Relaxed surfaces of Pd3Au3Zn2Al4 (P4/mmm)

Miller indices refer to the conventional cell with roughly a = 4.4 Å, c = 18.6 Å. A slab's termination, or an adsorbate's site, needn't be the most stable one. Unless it was free, the lattice is the bulk crystal's, which may come from another functional.

A (100) slab (16 Al, 12 Au, 12 Pd and 8 Zn atoms), relaxed in RPBE with the first 24 atoms held:
48
Lattice="4.4709 0 0 0 18.9282 0 0 0 20.9863" pbc="T T F"
Au 2.235 0 9.375
Zn 0 1.563 9.375
Pd 2.235 3.297 9.375
Al 0 4.709 9.375
Au 2.235 6.334 9.375
Al 0 7.884 9.375
Pd 2.235 9.464 9.375
Al 0 11.044 9.375
Au 2.235 12.595 9.375
Al 0 14.219 9.375
Pd 2.235 15.632 9.375
Zn 0 17.365 9.375
Pd 0 0 11.611
Zn 2.235 1.563 11.611
Au 0 3.199 11.611
Al 2.235 4.709 11.611
Pd 0 6.327 11.611
Al 2.235 7.884 11.611
Au 0 9.464 11.611
Al 2.235 11.044 11.611
Pd 0 12.601 11.611
Al 2.235 14.219 11.611
Au 0 15.729 11.611
Zn 2.235 17.365 11.611
Zn 2.235 1.565 7.068
Au 0 3.234 7.112
Al 2.235 4.75 7.094
Al 2.235 7.876 7.079
Au 0 9.464 7.109
Al 2.235 11.053 7.079
Al 2.235 14.178 7.094
Au 0 15.695 7.112
Zn 2.235 17.363 7.068
Pd 0 0 7.293
Pd 0 6.331 7.252
Pd 0 12.597 7.252
Pd 2.235 3.314 13.722
Pd 2.235 15.614 13.722
Au 2.235 0 13.834
Pd 2.235 9.464 13.752
Zn 0 1.582 13.9
Al 0 4.746 13.892
Au 2.235 6.361 13.875
Al 0 7.906 13.911
Al 0 11.022 13.911
Au 2.235 12.567 13.875
Al 0 14.182 13.892
Zn 0 17.346 13.9

A (100) slab (16 Al, 12 Au, 12 Pd and 8 Zn atoms), relaxed in RPBE with the first 24 atoms held:
48
Lattice="4.4709 0 0 0 18.9282 0 0 0 20.9863" pbc="T T F"
Zn 2.235 1.565 5.818
Al 2.235 4.75 5.844
Al 2.235 7.876 5.829
Al 2.235 11.053 5.829
Al 2.235 14.178 5.844
Zn 2.235 17.363 5.818
Au 0 3.234 5.862
Au 0 9.464 5.859
Au 0 15.695 5.862
Pd 0 0 6.043
Pd 0 6.331 6.002
Pd 0 12.597 6.002
Au 2.235 0 8.125
Zn 0 1.563 8.125
Pd 2.235 3.297 8.125
Al 0 4.709 8.125
Au 2.235 6.334 8.125
Al 0 7.884 8.125
Pd 2.235 9.464 8.125
Al 0 11.044 8.125
Au 2.235 12.595 8.125
Al 0 14.219 8.125
Pd 2.235 15.632 8.125
Zn 0 17.365 8.125
Pd 0 0 10.261
Au 0 3.256 10.325
Pd 0 6.367 10.265
Au 0 9.464 10.329
Pd 0 12.561 10.265
Au 0 15.672 10.325
Zn 2.235 1.595 10.377
Al 2.235 4.793 10.39
Al 2.235 14.135 10.39
Zn 2.235 17.334 10.377
Al 2.235 7.883 10.454
Al 2.235 11.045 10.454
Pd 2.235 3.34 12.46
Pd 2.235 15.588 12.46
Au 2.235 0 12.551
Zn 0 1.582 12.585
Al 0 4.774 12.632
Pd 2.235 9.464 12.558
Al 0 14.154 12.632
Zn 0 17.347 12.585
Au 2.235 6.36 12.699
Al 0 7.901 12.672
Al 0 11.028 12.672
Au 2.235 12.568 12.699

A (100) slab (16 Al, 12 Au, 12 Pd and 8 Zn atoms), relaxed in RPBE with the first 24 atoms held:
48
Lattice="4.4709 0 0 0 18.9282 0 0 0 20.9863" pbc="T T F"
Zn 0 1.582 5.836
Al 0 4.746 5.844
Al 0 7.906 5.825
Al 0 11.022 5.825
Al 0 14.182 5.844
Zn 0 17.346 5.836
Au 2.235 0 5.902
Au 2.235 6.361 5.861
Au 2.235 12.567 5.861
Pd 2.235 3.314 6.015
Pd 2.235 9.464 5.984
Pd 2.235 15.614 6.015
Pd 0 0 8.125
Zn 2.235 1.563 8.125
Au 0 3.199 8.125
Al 2.235 4.709 8.125
Pd 0 6.327 8.125
Al 2.235 7.884 8.125
Au 0 9.464 8.125
Al 2.235 11.044 8.125
Pd 0 12.601 8.125
Al 2.235 14.219 8.125
Au 0 15.729 8.125
Zn 2.235 17.365 8.125
Au 2.235 0 10.323
Pd 2.235 3.338 10.259
Au 2.235 6.366 10.317
Pd 2.235 9.464 10.294
Au 2.235 12.563 10.317
Pd 2.235 15.59 10.259
Zn 0 1.619 10.375
Al 0 4.747 10.427
Al 0 14.181 10.427
Zn 0 17.309 10.375
Al 0 7.929 10.451
Al 0 10.999 10.451
Pd 0 0 12.405
Pd 0 6.348 12.529
Pd 0 12.58 12.529
Zn 2.235 1.582 12.617
Al 2.235 4.75 12.62
Al 2.235 14.178 12.62
Zn 2.235 17.346 12.617
Au 0 3.241 12.653
Al 2.235 7.877 12.673
Au 0 9.464 12.726
Al 2.235 11.051 12.673
Au 0 15.687 12.653

A (100) slab with H added as an adsorbate (32 Al, 24 Au, 1 H, 24 Pd and 16 Zn atoms), relaxed in RPBE with the first 48 atoms held:
97
Lattice="8.9418 0 0 0 18.9282 0 0 0 20.9863" pbc="T T F"
Zn 2.235 1.565 5.818
Zn 6.706 1.565 5.818
Al 2.235 4.75 5.844
Al 6.706 4.75 5.844
Al 2.235 7.876 5.829
Al 6.706 7.876 5.829
Al 2.235 11.053 5.829
Al 6.706 11.053 5.829
Al 2.235 14.178 5.844
Al 6.706 14.178 5.844
Zn 2.235 17.363 5.818
Zn 6.706 17.363 5.818
Au 0 3.234 5.862
Au 4.471 3.234 5.862
Au 0 9.464 5.859
Au 4.471 9.464 5.859
Au 0 15.695 5.862
Au 4.471 15.695 5.862
Pd 0 0 6.043
Pd 4.471 0 6.043
Pd 0 6.331 6.002
Pd 4.471 6.331 6.002
Pd 0 12.597 6.002
Pd 4.471 12.597 6.002
Au 2.235 0 8.125
Au 6.706 0 8.125
Zn 0 1.563 8.125
Zn 4.471 1.563 8.125
Pd 2.235 3.297 8.125
Pd 6.706 3.297 8.125
Al 0 4.709 8.125
Al 4.471 4.709 8.125
Au 2.235 6.334 8.125
Au 6.706 6.334 8.125
Al 0 7.884 8.125
Al 4.471 7.884 8.125
Pd 2.235 9.464 8.125
Pd 6.706 9.464 8.125
Al 0 11.044 8.125
Al 4.471 11.044 8.125
Au 2.235 12.595 8.125
Au 6.706 12.595 8.125
Al 0 14.219 8.125
Al 4.471 14.219 8.125
Pd 2.235 15.632 8.125
Pd 6.706 15.632 8.125
Zn 0 17.365 8.125
Zn 4.471 17.365 8.125
Pd 0.015 0.018 10.284
Pd 4.458 0.028 10.288
Zn 2.233 1.595 10.341
Au 8.936 3.244 10.316
Au 4.459 3.253 10.341
Pd 0.003 6.35 10.285
Pd 4.466 6.353 10.28
Au 0.004 9.459 10.321
Au 4.471 9.466 10.321
Pd 0.008 12.574 10.292
Pd 4.473 12.569 10.295
Au 4.467 15.673 10.305
Au 8.938 15.673 10.307
Zn 6.714 1.579 10.392
Al 2.229 4.764 10.408
Al 6.702 4.787 10.38
Al 2.237 7.861 10.448
Al 6.706 7.87 10.435
Al 2.237 11.06 10.438
Al 6.712 11.057 10.438
Al 6.706 14.148 10.387
Al 2.237 14.155 10.394
Zn 6.701 17.336 10.353
Zn 2.235 17.35 10.401
Pd 2.239 3.282 12.547
Pd 6.708 3.368 12.468
Pd 2.239 9.47 12.523
Pd 6.71 9.464 12.523
Pd 2.239 15.602 12.477
Pd 6.709 15.61 12.455
Zn 4.607 1.577 12.563
Zn 8.844 1.609 12.593
Al 0.004 4.735 12.642
Al 0.011 7.903 12.647
Al 4.467 7.901 12.642
Al 0.004 11.025 12.644
Al 4.476 11.024 12.647
Al 0.003 14.21 12.641
Al 4.48 14.212 12.64
Zn 0.043 17.327 12.586
Zn 4.491 17.328 12.602
Au 6.75 18.847 12.566
Au 2.301 18.921 12.583
Al 4.472 4.738 12.658
Au 2.238 6.321 12.692
Au 6.71 6.365 12.68
Au 2.243 12.586 12.679
Au 6.712 12.588 12.679
H 1.751 1.636 13.334

A (100) slab with H added as an adsorbate (32 Al, 24 Au, 1 H, 24 Pd and 16 Zn atoms), relaxed in RPBE with the first 48 atoms held:
97
Lattice="8.9418 0 0 0 18.9282 0 0 0 20.9863" pbc="T T F"
Zn 0 1.582 5.836
Zn 4.471 1.582 5.836
Al 0 4.746 5.844
Al 4.471 4.746 5.844
Al 0 7.906 5.825
Al 4.471 7.906 5.825
Al 0 11.022 5.825
Al 4.471 11.022 5.825
Al 0 14.182 5.844
Al 4.471 14.182 5.844
Zn 0 17.346 5.836
Zn 4.471 17.346 5.836
Au 2.235 0 5.902
Au 6.706 0 5.902
Au 2.235 6.361 5.861
Au 6.706 6.361 5.861
Au 2.235 12.567 5.861
Au 6.706 12.567 5.861
Pd 2.235 3.314 6.015
Pd 6.706 3.314 6.015
Pd 2.235 9.464 5.984
Pd 6.706 9.464 5.984
Pd 2.235 15.614 6.015
Pd 6.706 15.614 6.015
Pd 0 0 8.125
Pd 4.471 0 8.125
Zn 2.235 1.563 8.125
Zn 6.706 1.563 8.125
Au 0 3.199 8.125
Au 4.471 3.199 8.125
Al 2.235 4.709 8.125
Al 6.706 4.709 8.125
Pd 0 6.327 8.125
Pd 4.471 6.327 8.125
Al 2.235 7.884 8.125
Al 6.706 7.884 8.125
Au 0 9.464 8.125
Au 4.471 9.464 8.125
Al 2.235 11.044 8.125
Al 6.706 11.044 8.125
Pd 0 12.601 8.125
Pd 4.471 12.601 8.125
Al 2.235 14.219 8.125
Al 6.706 14.219 8.125
Au 0 15.729 8.125
Au 4.471 15.729 8.125
Zn 2.235 17.365 8.125
Zn 6.706 17.365 8.125
Au 2.239 0.011 10.309
Au 6.736 0.002 10.324
Zn 0.013 1.628 10.311
Pd 2.235 3.328 10.295
Pd 6.716 3.332 10.3
Au 2.244 6.357 10.31
Au 6.717 6.356 10.31
Pd 2.237 9.457 10.299
Pd 6.716 9.461 10.3
Au 2.24 12.559 10.318
Au 6.71 12.558 10.319
Pd 2.233 15.585 10.265
Pd 6.723 15.581 10.26
Zn 4.483 17.298 10.33
Zn 4.478 1.608 10.375
Al 0.007 4.734 10.433
Al 4.477 4.746 10.412
Al 4.479 7.926 10.436
Al 0.006 11.004 10.442
Al 4.474 11.004 10.444
Al 0.006 14.185 10.43
Al 4.476 14.187 10.423
Zn 0.016 17.33 10.419
Al 0.006 7.915 10.453
Pd 4.49 18.839 12.38
Pd 8.91 0.155 12.45
Pd 0.008 6.333 12.548
Pd 4.476 6.37 12.52
Pd 0.004 12.569 12.528
Pd 4.477 12.594 12.525
Zn 2.366 1.544 12.601
Zn 6.584 1.605 12.567
Al 2.231 4.786 12.624
Al 6.683 4.78 12.634
Al 2.245 14.169 12.622
Al 6.713 14.173 12.62
Au 4.478 15.696 12.63
Zn 2.216 17.347 12.595
Zn 6.742 17.333 12.611
Au 4.435 3.301 12.664
Au 8.898 3.283 12.702
Al 2.236 7.872 12.665
Al 6.712 7.87 12.664
Au 0.003 9.466 12.703
Au 4.474 9.47 12.698
Al 2.241 11.059 12.672
Al 6.709 11.06 12.672
Au 0.015 15.673 12.654
H 0.524 1.58 13.408

A (100) slab with H added as an adsorbate (32 Al, 24 Au, 1 H, 24 Pd and 16 Zn atoms), relaxed in RPBE with the first 48 atoms held:
97
Lattice="8.9418 0 0 0 18.9282 0 0 0 20.9863" pbc="T T F"
Zn 0 1.582 5.836
Zn 4.471 1.582 5.836
Al 0 4.746 5.844
Al 4.471 4.746 5.844
Al 0 7.906 5.825
Al 4.471 7.906 5.825
Al 0 11.022 5.825
Al 4.471 11.022 5.825
Al 0 14.182 5.844
Al 4.471 14.182 5.844
Zn 0 17.346 5.836
Zn 4.471 17.346 5.836
Au 2.235 0 5.902
Au 6.706 0 5.902
Au 2.235 6.361 5.861
Au 6.706 6.361 5.861
Au 2.235 12.567 5.861
Au 6.706 12.567 5.861
Pd 2.235 3.314 6.015
Pd 6.706 3.314 6.015
Pd 2.235 9.464 5.984
Pd 6.706 9.464 5.984
Pd 2.235 15.614 6.015
Pd 6.706 15.614 6.015
Pd 0 0 8.125
Pd 4.471 0 8.125
Zn 2.235 1.563 8.125
Zn 6.706 1.563 8.125
Au 0 3.199 8.125
Au 4.471 3.199 8.125
Al 2.235 4.709 8.125
Al 6.706 4.709 8.125
Pd 0 6.327 8.125
Pd 4.471 6.327 8.125
Al 2.235 7.884 8.125
Al 6.706 7.884 8.125
Au 0 9.464 8.125
Au 4.471 9.464 8.125
Al 2.235 11.044 8.125
Al 6.706 11.044 8.125
Pd 0 12.601 8.125
Pd 4.471 12.601 8.125
Al 2.235 14.219 8.125
Al 6.706 14.219 8.125
Au 0 15.729 8.125
Au 4.471 15.729 8.125
Zn 2.235 17.365 8.125
Zn 6.706 17.365 8.125
Au 2.289 0 10.288
Au 6.8 0 10.346
Pd 2.228 3.329 10.295
Pd 6.705 3.343 10.261
Au 2.234 6.356 10.318
Au 6.697 6.365 10.321
Pd 2.235 9.464 10.295
Pd 6.697 9.464 10.293
Au 2.234 12.573 10.318
Au 6.697 12.563 10.321
Pd 2.228 15.6 10.295
Pd 6.705 15.585 10.261
Zn 0.049 1.612 10.368
Zn 4.507 1.61 10.354
Al 4.465 4.737 10.426
Al 8.94 4.753 10.405
Al 4.464 7.921 10.448
Al 8.937 7.924 10.436
Al 4.464 11.007 10.448
Al 8.937 11.004 10.436
Al 4.465 14.192 10.426
Al 8.94 14.175 10.405
Zn 0.049 17.316 10.368
Zn 4.507 17.318 10.354
Pd 4.522 0 12.376
Pd 8.915 0 12.471
Pd 4.453 6.332 12.529
Pd 8.923 6.361 12.518
Pd 4.453 12.596 12.529
Pd 8.923 12.568 12.518
Zn 2.235 1.558 12.614
Zn 6.684 1.614 12.617
Au 4.426 3.222 12.646
Au 8.915 3.276 12.613
Al 2.216 4.768 12.633
Al 6.671 4.751 12.623
Al 2.216 14.16 12.633
Al 6.671 14.177 12.623
Au 4.426 15.706 12.646
Au 8.915 15.652 12.613
Zn 6.684 17.314 12.617
Zn 2.235 17.37 12.614
Al 2.221 7.869 12.666
Al 6.689 7.87 12.669
Au 4.456 9.464 12.7
Au 8.929 9.464 12.694
Al 2.221 11.059 12.666
Al 6.689 11.058 12.669
H 1.242 0 13.595

A (100) slab with CO added as an adsorbate (32 Al, 24 Au, 1 C, 1 O, 24 Pd and 16 Zn atoms), relaxed in RPBE with the first 48 atoms held:
98
Lattice="8.9418 0 0 0 18.9282 0 0 0 20.9863" pbc="T T F"
Zn 0 1.582 5.836
Zn 4.471 1.582 5.836
Al 0 4.746 5.844
Al 4.471 4.746 5.844
Al 0 7.906 5.825
Al 4.471 7.906 5.825
Al 0 11.022 5.825
Al 4.471 11.022 5.825
Al 0 14.182 5.844
Al 4.471 14.182 5.844
Zn 0 17.346 5.836
Zn 4.471 17.346 5.836
Au 2.235 0 5.902
Au 6.706 0 5.902
Au 2.235 6.361 5.861
Au 6.706 6.361 5.861
Au 2.235 12.567 5.861
Au 6.706 12.567 5.861
Pd 2.235 3.314 6.015
Pd 6.706 3.314 6.015
Pd 2.235 9.464 5.984
Pd 6.706 9.464 5.984
Pd 2.235 15.614 6.015
Pd 6.706 15.614 6.015
Pd 0 0 8.125
Pd 4.471 0 8.125
Zn 2.235 1.563 8.125
Zn 6.706 1.563 8.125
Au 0 3.199 8.125
Au 4.471 3.199 8.125
Al 2.235 4.709 8.125
Al 6.706 4.709 8.125
Pd 0 6.327 8.125
Pd 4.471 6.327 8.125
Al 2.235 7.884 8.125
Al 6.706 7.884 8.125
Au 0 9.464 8.125
Au 4.471 9.464 8.125
Al 2.235 11.044 8.125
Al 6.706 11.044 8.125
Pd 0 12.601 8.125
Pd 4.471 12.601 8.125
Al 2.235 14.219 8.125
Al 6.706 14.219 8.125
Au 0 15.729 8.125
Au 4.471 15.729 8.125
Zn 2.235 17.365 8.125
Zn 6.706 17.365 8.125
Au 2.276 -0.001 10.342
Au 6.666 -0.001 10.342
Pd 2.239 3.354 10.263
Pd 6.702 3.354 10.263
Au 2.228 6.369 10.322
Au 6.714 6.369 10.322
Pd 2.232 9.463 10.282
Pd 6.71 9.463 10.282
Au 2.228 12.557 10.321
Au 6.714 12.557 10.321
Pd 2.241 15.575 10.262
Pd 6.7 15.575 10.262
Zn 0 1.623 10.354
Zn 4.471 1.597 10.402
Al 0 4.748 10.423
Al 4.471 4.776 10.385
Al 0 7.931 10.448
Al 4.471 7.931 10.434
Al 0 10.997 10.448
Al 4.471 10.994 10.434
Al 0 14.18 10.422
Al 4.471 14.152 10.386
Zn 0 17.305 10.352
Zn 4.471 17.335 10.415
Pd 0 18.926 12.365
Zn 2.173 1.651 12.536
Zn 6.769 1.651 12.536
Pd 0 6.358 12.535
Pd 4.471 6.377 12.518
Pd 4.471 12.546 12.517
Pd 0 12.57 12.533
Zn 2.18 17.279 12.534
Zn 6.762 17.279 12.534
Au 4.471 3.314 12.578
Al 2.234 4.791 12.631
Al 6.707 4.791 12.631
Al 2.234 14.136 12.63
Al 6.708 14.136 12.63
Au 4.471 15.61 12.581
Pd 4.471 0.03 12.664
Au 0 3.299 12.675
Al 2.234 7.884 12.673
Al 6.708 7.884 12.673
Au 0 9.463 12.712
Au 4.471 9.462 12.708
Al 2.234 11.042 12.672
Al 6.707 11.042 12.672
Au 0 15.63 12.671
C 4.471 0.014 14.602
O 4.471 0.009 15.756

A (100) slab with CO added as an adsorbate (32 Al, 24 Au, 1 C, 1 O, 24 Pd and 16 Zn atoms), relaxed in RPBE with the first 48 atoms held:
98
Lattice="8.9418 0 0 0 18.9282 0 0 0 20.9863" pbc="T T F"
Zn 2.235 1.565 5.818
Zn 6.706 1.565 5.818
Al 2.235 4.75 5.844
Al 6.706 4.75 5.844
Al 2.235 7.876 5.829
Al 6.706 7.876 5.829
Al 2.235 11.053 5.829
Al 6.706 11.053 5.829
Al 2.235 14.178 5.844
Al 6.706 14.178 5.844
Zn 2.235 17.363 5.818
Zn 6.706 17.363 5.818
Au 0 3.234 5.862
Au 4.471 3.234 5.862
Au 0 9.464 5.859
Au 4.471 9.464 5.859
Au 0 15.695 5.862
Au 4.471 15.695 5.862
Pd 0 0 6.043
Pd 4.471 0 6.043
Pd 0 6.331 6.002
Pd 4.471 6.331 6.002
Pd 0 12.597 6.002
Pd 4.471 12.597 6.002
Au 2.235 0 8.125
Au 6.706 0 8.125
Zn 0 1.563 8.125
Zn 4.471 1.563 8.125
Pd 2.235 3.297 8.125
Pd 6.706 3.297 8.125
Al 0 4.709 8.125
Al 4.471 4.709 8.125
Au 2.235 6.334 8.125
Au 6.706 6.334 8.125
Al 0 7.884 8.125
Al 4.471 7.884 8.125
Pd 2.235 9.464 8.125
Pd 6.706 9.464 8.125
Al 0 11.044 8.125
Al 4.471 11.044 8.125
Au 2.235 12.595 8.125
Au 6.706 12.595 8.125
Al 0 14.219 8.125
Al 4.471 14.219 8.125
Pd 2.235 15.632 8.125
Pd 6.706 15.632 8.125
Zn 0 17.365 8.125
Zn 4.471 17.365 8.125
Pd 0.009 18.885 10.23
Pd 4.44 0.006 10.273
Au 4.459 3.214 10.301
Pd 4.497 6.377 10.265
Au 4.492 9.483 10.325
Au 8.936 9.466 10.316
Pd 4.468 12.573 10.28
Pd 8.936 12.604 10.278
Au 4.464 15.681 10.312
Au 8.937 15.683 10.325
Zn 6.709 1.541 10.381
Zn 2.209 1.593 10.395
Au 0.007 3.256 10.368
Al 2.252 4.753 10.418
Al 6.685 4.782 10.356
Pd 0.036 6.336 10.411
Al 2.246 7.939 10.37
Al 6.722 7.89 10.426
Al 2.231 11.075 10.437
Al 2.235 14.151 10.39
Al 6.698 14.155 10.395
Zn 2.234 17.327 10.389
Zn 6.691 17.331 10.36
Al 6.714 11.08 10.452
Pd 6.661 3.297 12.389
Zn 8.844 1.443 12.494
Pd 2.235 9.518 12.535
Pd 6.72 9.491 12.546
Pd 2.219 15.585 12.477
Pd 6.696 15.614 12.468
Au 2.213 -0.001 12.56
Zn 4.473 1.549 12.619
Pd 2.37 3.319 12.613
Al 4.518 4.781 12.603
Al 8.824 4.775 12.603
Au 2.305 6.461 12.551
Al 4.462 14.202 12.642
Zn 4.41 17.306 12.621
Zn 8.933 17.328 12.608
Au 6.634 18.828 12.585
Au 6.682 6.411 12.69
Al 0.014 7.964 12.668
Al 4.488 7.982 12.669
Al 4.472 11.046 12.665
Al 8.938 11.046 12.654
Au 2.227 12.588 12.69
Au 6.697 12.599 12.699
Al 8.928 14.202 12.651
C 0.987 3.882 14.13
O 1.11 3.703 15.288
